Relaxed structures from a DFT study of BuPO3H2 adsorbed on TiN(111), with a full layer of O in the places of the next N, and H on one O in three

They can include metastable forms and reference structures, such as a clean host or a free molecule. Learned potentials proposed many of the starting structures, and made any amorphous part.

A slab (C4H18N63O45PTi84), relaxed in r2SCAN+rVV10 with the first 84 atoms held:
215
Lattice="13.6884 0 0 -6.8442 11.8545 0 0 0 34" pbc="T T F"
O 4.563 0 5
O 1.629 0.565 5
O 12.385 1.129 5
O 9.452 1.694 5
O 6.518 2.258 5
O 3.585 2.822 5
O 0.652 3.387 5
O -2.281 3.951 5
O 8.474 4.516 5
O 5.541 5.08 5
O 2.607 5.645 5
O -0.326 6.21 5
O -3.259 6.774 5
O 7.496 7.338 5
O 4.563 7.903 5
O 1.63 8.467 5
O -1.304 9.032 5
O -4.237 9.597 5
O 6.518 10.161 5
O 3.585 10.726 5
O 0.652 11.29 5
Ti 9.126 0 5.95
Ti 6.192 0.565 5.95
Ti 3.259 1.129 5.95
Ti 0.326 1.694 5.95
Ti 11.081 2.258 5.95
Ti 8.148 2.822 5.95
Ti 5.215 3.387 5.95
Ti 2.281 3.951 5.95
Ti -0.652 4.516 5.95
Ti 10.103 5.08 5.95
Ti 7.17 5.645 5.95
Ti 4.237 6.21 5.95
Ti 1.304 6.774 5.95
Ti -1.63 7.338 5.95
Ti -4.563 7.903 5.95
Ti 6.192 8.467 5.95
Ti 3.259 9.032 5.95
Ti 0.326 9.597 5.95
Ti -2.607 10.161 5.95
Ti -5.541 10.726 5.95
Ti 5.215 11.29 5.95
N 0 0 7.17
N 10.755 0.565 7.17
N 7.822 1.129 7.17
N 4.889 1.694 7.17
N 1.956 2.258 7.17
N -0.978 2.822 7.17
N 9.777 3.387 7.17
N 6.844 3.951 7.17
N 3.911 4.516 7.17
N 0.978 5.08 7.17
N -1.956 5.645 7.17
N 8.8 6.21 7.17
N 5.867 6.774 7.17
N 2.933 7.338 7.17
N 0 7.903 7.17
N -2.933 8.467 7.17
N 7.822 9.032 7.17
N 4.889 9.597 7.17
N 1.956 10.161 7.17
N -0.978 10.726 7.17
N -3.911 11.29 7.17
Ti 4.563 0 8.389
Ti 1.629 0.565 8.389
Ti 12.385 1.129 8.389
Ti 9.452 1.694 8.389
Ti 6.518 2.258 8.389
Ti 3.585 2.822 8.389
Ti 0.652 3.387 8.389
Ti -2.281 3.951 8.389
Ti 8.474 4.516 8.389
Ti 5.541 5.08 8.389
Ti 2.607 5.645 8.389
Ti -0.326 6.21 8.389
Ti -3.259 6.774 8.389
Ti 7.496 7.338 8.389
Ti 4.563 7.903 8.389
Ti 1.63 8.467 8.389
Ti -1.304 9.032 8.389
Ti -4.237 9.597 8.389
Ti 6.518 10.161 8.389
Ti 3.585 10.726 8.389
Ti 0.652 11.29 8.389
N 9.125 0.003 9.611
N 6.199 0.567 9.611
N 3.261 1.125 9.612
N 0.325 1.695 9.613
N 11.088 2.258 9.614
N 8.15 2.82 9.612
N 5.215 3.388 9.614
N 2.289 3.952 9.614
N -0.649 4.513 9.614
N 10.101 5.082 9.614
N 7.176 5.645 9.613
N 4.238 6.205 9.614
N 1.303 6.774 9.612
N -1.623 7.337 9.612
N -4.56 7.898 9.613
N 6.19 8.468 9.613
N 3.267 9.031 9.613
N 0.328 9.592 9.609
N -2.609 10.162 9.611
N -5.535 10.725 9.613
N 5.218 11.285 9.611
Ti 10.76 0.559 10.836
Ti 7.828 1.129 10.848
Ti 4.894 1.691 10.837
Ti 1.961 2.257 10.836
Ti 9.784 3.383 10.837
Ti 6.85 3.951 10.837
Ti 0.985 5.077 10.836
Ti -1.953 5.644 10.835
Ti 5.872 6.769 10.836
Ti 2.936 7.338 10.837
Ti -2.928 8.462 10.832
Ti 7.824 9.028 10.833
Ti 1.963 10.159 10.827
Ti -0.972 10.728 10.826
Ti -3.907 11.288 10.85
Ti -6.837 11.851 10.834
Ti -0.972 2.823 10.851
Ti 3.92 4.513 10.85
Ti 8.802 6.209 10.851
Ti 0.007 7.903 10.853
Ti 4.892 9.595 10.855
N 1.644 0.554 12.068
N 12.391 1.139 12.068
N 9.443 1.694 12.063
N 6.534 2.247 12.07
N 3.591 2.833 12.07
N 0.644 3.381 12.068
N -2.268 3.941 12.069
N 8.479 4.523 12.072
N 5.531 5.075 12.071
N 2.616 5.639 12.073
N -0.319 6.22 12.071
N -3.263 6.77 12.071
N 7.51 7.327 12.07
N 4.57 7.912 12.07
N 1.628 8.458 12.062
N -1.299 9.018 12.054
N -4.232 9.605 12.066
N 6.51 10.155 12.068
N 3.599 10.713 12.065
N 0.657 11.3 12.056
N -2.288 11.85 12.063
Ti 6.124 0.533 13.249
Ti 0.391 1.64 13.249
Ti 5.278 3.331 13.25
Ti 10.166 5.028 13.247
Ti -4.54 7.979 13.25
Ti 3.187 9.005 13.245
Ti 0.33 9.645 13.213
Ti -2.536 10.112 13.236
Ti 2.345 11.818 13.219
Ti 3.279 1.205 13.252
Ti 11.006 2.228 13.255
Ti 8.165 2.896 13.264
Ti 2.208 3.924 13.252
Ti -0.633 4.592 13.252
Ti 7.094 5.617 13.254
Ti 4.25 6.289 13.254
Ti 1.352 6.733 13.277
Ti -1.687 7.313 13.273
Ti 6.261 8.413 13.25
Ti -5.616 10.697 13.251
Ti 5.232 11.368 13.251
O 10.758 0.557 14.265
O 4.899 1.681 14.273
O 1.963 2.254 14.269
O 9.787 3.384 14.269
O 6.85 3.948 14.271
O 0.986 5.075 14.267
O -1.952 5.64 14.266
O 5.871 6.772 14.27
O 2.939 7.34 14.271
O 0.002 7.912 14.347
O -2.924 8.469 14.266
O 7.832 9.029 14.27
O 1.951 10.166 14.302
O -0.962 10.717 14.267
O -6.837 11.851 14.268
O 7.831 1.111 14.383
O -0.973 2.819 14.383
O 3.916 4.512 14.384
O 8.805 6.206 14.384
O 4.893 9.594 14.382
O -3.905 11.283 14.371
H 7.865 1.009 15.344
H -0.973 2.823 15.346
H 3.913 4.512 15.347
H 8.805 6.199 15.347
H -0.005 8.146 15.339
H 4.898 9.589 15.344
H -3.892 11.236 15.334
H 1.565 10.571 15.715
H -2.631 9.729 16.3
O 1.25 10.951 16.613
H -1.307 11.808 16.551
O -0.021 8.727 16.736
H -4.009 7.89 17.124
H -3.499 10.969 17.229
P 0.129 10.094 17.303
C -2.651 10.269 17.252
C -1.367 11.093 17.375
H -5.03 9.052 17.968
C -4.14 8.424 18.069
H -1.339 11.657 18.311
C -2.902 9.26 18.366
H -2.034 8.603 18.457
O 0.542 10.04 18.846
H -4.332 7.691 18.854
H 1.218 9.373 19.01
H -3.01 9.78 19.324

The free adsorbate (C4H11O3P), relaxed in r2SCAN+rVV10:
19
C4H11O3P
C -1.588 0.864 2.408
C -0.367 0.172 1.818
C -0.336 0.247 0.296
C 0.891 -0.448 -0.295
P 0.963 -0.309 -2.076
O 0.959 1.036 -2.664
O 2.256 -1.186 -2.412
O -0.27 -1.209 -2.571
H -1.609 1.921 2.132
H -2.51 0.409 2.041
H -1.595 0.803 3.497
H -0.349 -0.879 2.128
H 0.546 0.625 2.219
H -1.243 -0.212 -0.11
H -0.347 1.294 -0.022
H 1.814 -0.007 0.093
H 0.906 -1.511 -0.038
H 2.675 -0.889 -3.228
H -0.795 -0.72 -3.214

A slab (C4H18N63O45PTi84), relaxed in rev-vdW-DF2 with the first 84 atoms held:
215
Lattice="13.7076 0 0 -6.8538 11.8711 0 0 0 34.0476" pbc="T T F"
O 4.569 0 5.007
O 1.631 0.566 5.007
O 12.402 1.131 5.007
O 9.465 1.696 5.007
O 6.527 2.261 5.007
O 3.59 2.826 5.007
O 0.653 3.392 5.007
O -2.284 3.956 5.007
O 8.486 4.522 5.007
O 5.549 5.087 5.007
O 2.611 5.653 5.007
O -0.327 6.219 5.007
O -3.264 6.784 5.007
O 7.506 7.348 5.007
O 4.569 7.914 5.007
O 1.632 8.479 5.007
O -1.306 9.045 5.007
O -4.243 9.61 5.007
O 6.527 10.175 5.007
O 3.59 10.741 5.007
O 0.653 11.306 5.007
Ti 9.139 0 5.958
Ti 6.201 0.566 5.958
Ti 3.264 1.131 5.958
Ti 0.327 1.696 5.958
Ti 11.097 2.261 5.958
Ti 8.159 2.826 5.958
Ti 5.222 3.392 5.958
Ti 2.284 3.956 5.958
Ti -0.653 4.522 5.958
Ti 10.117 5.087 5.958
Ti 7.18 5.653 5.958
Ti 4.243 6.219 5.958
Ti 1.306 6.784 5.958
Ti -1.632 7.348 5.958
Ti -4.569 7.914 5.958
Ti 6.201 8.479 5.958
Ti 3.264 9.045 5.958
Ti 0.327 9.61 5.958
Ti -2.611 10.175 5.958
Ti -5.549 10.741 5.958
Ti 5.222 11.306 5.958
N 0 0 7.18
N 10.77 0.566 7.18
N 7.833 1.131 7.18
N 4.896 1.696 7.18
N 1.959 2.261 7.18
N -0.979 2.826 7.18
N 9.791 3.392 7.18
N 6.854 3.956 7.18
N 3.917 4.522 7.18
N 0.979 5.087 7.18
N -1.959 5.653 7.18
N 8.812 6.219 7.18
N 5.875 6.784 7.18
N 2.937 7.348 7.18
N 0 7.914 7.18
N -2.937 8.479 7.18
N 7.833 9.045 7.18
N 4.896 9.61 7.18
N 1.959 10.175 7.18
N -0.979 10.741 7.18
N -3.917 11.306 7.18
Ti 4.569 0 8.401
Ti 1.631 0.566 8.401
Ti 12.402 1.131 8.401
Ti 9.465 1.696 8.401
Ti 6.527 2.261 8.401
Ti 3.59 2.826 8.401
Ti 0.653 3.392 8.401
Ti -2.284 3.956 8.401
Ti 8.486 4.522 8.401
Ti 5.549 5.087 8.401
Ti 2.611 5.653 8.401
Ti -0.327 6.219 8.401
Ti -3.264 6.784 8.401
Ti 7.506 7.348 8.401
Ti 4.569 7.914 8.401
Ti 1.632 8.479 8.401
Ti -1.306 9.045 8.401
Ti -4.243 9.61 8.401
Ti 6.527 10.175 8.401
Ti 3.59 10.741 8.401
Ti 0.653 11.306 8.401
N 9.137 0.001 9.627
N 6.208 0.565 9.628
N 3.265 1.127 9.627
N 0.325 1.697 9.626
N 11.104 2.261 9.626
N 8.163 2.823 9.626
N 5.222 3.392 9.626
N 2.292 3.957 9.626
N -0.651 4.518 9.625
N 10.116 5.089 9.626
N 7.186 5.652 9.626
N 4.245 6.213 9.625
N 1.305 6.785 9.624
N -1.626 7.349 9.625
N -4.568 7.91 9.625
N 6.2 8.481 9.626
N 3.27 9.045 9.627
N 0.328 9.606 9.625
N -2.612 10.177 9.627
N -5.541 10.741 9.627
N 5.224 11.302 9.626
Ti 10.774 0.564 10.849
Ti 4.901 1.693 10.85
Ti 6.858 3.954 10.85
Ti 0.984 5.084 10.846
Ti -1.955 5.651 10.846
Ti 5.881 6.78 10.848
Ti 2.944 7.343 10.848
Ti -2.934 8.473 10.849
Ti 7.837 9.044 10.849
Ti -6.848 11.868 10.85
Ti 7.839 1.133 10.864
Ti 1.96 2.26 10.852
Ti -0.973 2.827 10.869
Ti 9.799 3.389 10.852
Ti 3.922 4.519 10.864
Ti 8.816 6.216 10.864
Ti 0.005 7.91 10.867
Ti 4.9 9.61 10.866
Ti 1.962 10.174 10.85
Ti -0.972 10.74 10.851
Ti -3.909 11.305 10.866
N 1.645 0.555 12.085
N 12.409 1.142 12.085
N 9.457 1.69 12.084
N 6.542 2.25 12.084
N 3.6 2.835 12.081
N 0.649 3.382 12.076
N -2.276 3.945 12.077
N 8.49 4.532 12.081
N 5.54 5.082 12.082
N 2.622 5.645 12.079
N -0.321 6.226 12.073
N -3.268 6.779 12.081
N 7.521 7.338 12.082
N 4.575 7.924 12.081
N 1.625 8.479 12.077
N -1.291 9.04 12.078
N -4.237 9.62 12.082
N 6.519 10.17 12.082
N 3.603 10.73 12.083
N 0.658 11.309 12.088
N -2.293 11.865 12.084
Ti -0.635 4.582 13.232
Ti 6.13 0.535 13.268
Ti 3.282 1.21 13.272
Ti 0.39 1.644 13.273
Ti 11.023 2.233 13.275
Ti 8.181 2.904 13.271
Ti 5.288 3.338 13.268
Ti 2.221 3.93 13.251
Ti 10.176 5.04 13.251
Ti 7.106 5.626 13.269
Ti 4.258 6.294 13.268
Ti 1.353 6.761 13.26
Ti -1.678 7.342 13.265
Ti -4.547 7.988 13.268
Ti 6.265 8.425 13.265
Ti 3.19 9.014 13.272
Ti 0.339 9.658 13.302
Ti -2.548 10.119 13.269
Ti -5.622 10.712 13.271
Ti 5.24 11.382 13.269
Ti 2.346 11.816 13.264
O 10.776 0.562 14.293
O 4.903 1.693 14.293
O 1.963 2.264 14.293
O 9.803 3.394 14.293
O 6.861 3.955 14.294
O 0.986 5.085 14.321
O -1.949 5.65 14.323
O 5.88 6.78 14.292
O 2.943 7.341 14.288
O -2.932 8.473 14.289
O 7.841 9.039 14.292
O 1.968 10.172 14.291
O -0.975 10.738 14.292
O -6.847 11.868 14.294
O 7.839 1.127 14.408
O -0.973 2.834 14.412
O 3.919 4.519 14.408
O 8.819 6.214 14.407
O 0.005 7.903 14.371
O 4.9 9.605 14.407
O -3.91 11.303 14.407
H 7.839 1.115 15.381
H -0.977 2.86 15.386
H 3.918 4.516 15.382
H 8.821 6.209 15.381
H -0.029 7.763 15.432
H 4.892 9.599 15.38
H -3.901 11.294 15.381
H 1.025 5.039 15.904
H -1.842 5.508 15.898
O -0.108 7.444 16.805
O 0.91 5.061 16.917
O -1.642 5.362 16.888
P -0.271 6.038 17.33
C -0.291 5.97 19.122
H -0.427 4.917 19.416
H -2.361 6.541 19.393
H -1.231 7.9 19.384
H 0.715 6.276 19.454
C -1.367 6.866 19.744
C -1.33 6.844 21.272
H -1.459 5.805 21.624
H -0.331 7.163 21.615
H -3.408 7.418 21.593
H -2.273 8.783 21.581
C -2.399 7.737 21.897
H -2.356 7.71 22.995

A slab (C4H18N63O45PTi84), relaxed in vdW-DF2 with the first 84 atoms held:
215
Lattice="14.0279 0 0 -7.014 12.1485 0 0 0 34.8432" pbc="T T F"
O 4.676 0 5.124
O 1.669 0.579 5.124
O 12.692 1.157 5.124
O 9.686 1.736 5.124
O 6.68 2.314 5.124
O 3.674 2.892 5.124
O 0.668 3.471 5.124
O -2.338 4.049 5.124
O 8.684 4.628 5.124
O 5.678 5.206 5.124
O 2.672 5.785 5.124
O -0.334 6.364 5.124
O -3.34 6.942 5.124
O 7.682 7.52 5.124
O 4.676 8.099 5.124
O 1.67 8.677 5.124
O -1.336 9.256 5.124
O -4.342 9.835 5.124
O 6.68 10.413 5.124
O 3.674 10.992 5.124
O 0.668 11.57 5.124
Ti 9.352 0 6.098
Ti 6.346 0.579 6.098
Ti 3.34 1.157 6.098
Ti 0.334 1.736 6.098
Ti 11.356 2.314 6.098
Ti 8.35 2.892 6.098
Ti 5.344 3.471 6.098
Ti 2.338 4.049 6.098
Ti -0.668 4.628 6.098
Ti 10.354 5.206 6.098
Ti 7.348 5.785 6.098
Ti 4.342 6.364 6.098
Ti 1.336 6.942 6.098
Ti -1.67 7.52 6.098
Ti -4.676 8.099 6.098
Ti 6.346 8.677 6.098
Ti 3.34 9.256 6.098
Ti 0.334 9.835 6.098
Ti -2.672 10.413 6.098
Ti -5.678 10.992 6.098
Ti 5.344 11.57 6.098
N 0 0 7.348
N 11.022 0.579 7.348
N 8.016 1.157 7.348
N 5.01 1.736 7.348
N 2.005 2.314 7.348
N -1.002 2.892 7.348
N 10.02 3.471 7.348
N 7.014 4.049 7.348
N 4.008 4.628 7.348
N 1.002 5.206 7.348
N -2.004 5.785 7.348
N 9.018 6.364 7.348
N 6.013 6.942 7.348
N 3.006 7.52 7.348
N 0 8.099 7.348
N -3.006 8.677 7.348
N 8.016 9.256 7.348
N 5.01 9.835 7.348
N 2.005 10.413 7.348
N -1.002 10.992 7.348
N -4.008 11.57 7.348
Ti 4.676 0 8.597
Ti 1.669 0.579 8.597
Ti 12.692 1.157 8.597
Ti 9.686 1.736 8.597
Ti 6.68 2.314 8.597
Ti 3.674 2.892 8.597
Ti 0.668 3.471 8.597
Ti -2.338 4.049 8.597
Ti 8.684 4.628 8.597
Ti 5.678 5.206 8.597
Ti 2.672 5.785 8.597
Ti -0.334 6.364 8.597
Ti -3.34 6.942 8.597
Ti 7.682 7.52 8.597
Ti 4.676 8.099 8.597
Ti 1.67 8.677 8.597
Ti -1.336 9.256 8.597
Ti -4.342 9.835 8.597
Ti 6.68 10.413 8.597
Ti 3.674 10.992 8.597
Ti 0.668 11.57 8.597
N 0.332 1.737 9.85
N 11.363 2.314 9.85
N 8.353 2.888 9.85
N 5.344 3.472 9.85
N 2.346 4.05 9.85
N -0.666 4.623 9.849
N 10.352 5.209 9.85
N 7.354 5.785 9.85
N 4.344 6.358 9.849
N 1.335 6.945 9.848
N -1.663 7.522 9.849
N 9.353 8.094 9.849
N 0.336 9.83 9.85
N 9.35 0.002 9.852
N 6.353 0.578 9.852
N 3.341 1.153 9.851
N 6.344 8.68 9.85
N 3.347 9.256 9.851
N -2.673 10.415 9.851
N -5.671 10.993 9.851
N 5.346 11.566 9.851
Ti 11.026 0.578 11.096
Ti 8.021 1.16 11.124
Ti 5.014 1.732 11.095
Ti 2.005 2.313 11.099
Ti -0.996 2.894 11.129
Ti 10.028 3.468 11.098
Ti 7.019 4.046 11.096
Ti 4.014 4.625 11.124
Ti 1.008 5.205 11.091
Ti -2 5.785 11.091
Ti 9.021 6.362 11.125
Ti 6.018 6.939 11.094
Ti 3.013 7.514 11.095
Ti 0.004 8.095 11.129
Ti -3.003 8.671 11.096
Ti 8.02 9.255 11.095
Ti 5.014 9.835 11.127
Ti 2.008 10.411 11.098
Ti -0.995 10.99 11.098
Ti -4.001 11.57 11.126
Ti -7.008 12.146 11.097
N 1.681 0.571 12.368
N 12.698 1.167 12.368
N 9.68 1.731 12.366
N 6.693 2.304 12.366
N 3.683 2.899 12.364
N 0.665 3.462 12.359
N -2.33 4.04 12.36
N 8.688 4.636 12.363
N 5.671 5.201 12.364
N 2.683 5.777 12.361
N -0.329 6.37 12.356
N -3.344 6.937 12.363
N 7.695 7.511 12.364
N 4.681 8.107 12.364
N 1.664 8.677 12.362
N -1.323 9.251 12.363
N -4.337 9.844 12.364
N 6.673 10.408 12.365
N 3.686 10.982 12.365
N 0.673 11.573 12.37
N -2.345 12.144 12.366
Ti -0.647 4.702 13.544
Ti 6.262 0.545 13.581
Ti 3.36 1.25 13.586
Ti 0.407 1.675 13.59
Ti 11.27 2.282 13.591
Ti 8.375 2.984 13.585
Ti 5.42 3.409 13.58
Ti 2.26 4.021 13.565
Ti 10.425 5.152 13.565
Ti 7.262 5.754 13.582
Ti 4.36 6.452 13.582
Ti 1.397 6.904 13.572
Ti -1.736 7.505 13.58
Ti -4.654 8.188 13.582
Ti 6.418 8.616 13.577
Ti 3.254 9.221 13.586
Ti 0.35 9.905 13.615
Ti -2.6 10.349 13.581
Ti -5.764 10.959 13.583
Ti 5.363 11.659 13.582
Ti 2.408 12.086 13.576
O 11.027 0.576 14.603
O 5.016 1.733 14.603
O 2.008 2.317 14.603
O 10.032 3.474 14.604
O 7.021 4.048 14.604
O 1.011 5.204 14.626
O -1.996 5.782 14.627
O 6.017 6.939 14.602
O 3.013 7.512 14.599
O -3.003 8.671 14.599
O 8.022 9.252 14.602
O 2.013 10.411 14.602
O -0.998 10.99 14.603
O -7.008 12.146 14.605
O 8.021 1.155 14.722
O -0.998 2.9 14.727
O 4.012 4.625 14.723
O 9.024 6.36 14.721
O 0.003 8.09 14.695
O 5.014 9.831 14.722
O -4.002 11.568 14.723
H 8.022 1.144 15.693
H -1.007 2.937 15.699
H 4.016 4.621 15.694
H 9.023 6.357 15.692
H -0.034 7.969 15.699
H 5.009 9.826 15.693
H -3.994 11.56 15.693
H -1.834 5.528 16.341
H 1.137 5.141 16.365
O -1.566 5.283 17.27
O -0.179 7.495 17.255
O 1.021 5.166 17.355
P -0.244 6.08 17.762
C -0.295 5.923 19.567
H -0.375 4.859 19.806
H -2.403 6.374 19.822
H 0.675 6.27 19.936
H -1.354 7.78 19.932
C -1.445 6.727 20.217
C -1.448 6.605 21.754
H -1.53 5.548 22.033
H -3.565 7.049 22.056
H -0.486 6.956 22.145
H -2.516 8.465 22.169
C -2.592 7.401 22.409
H -2.573 7.3 23.496
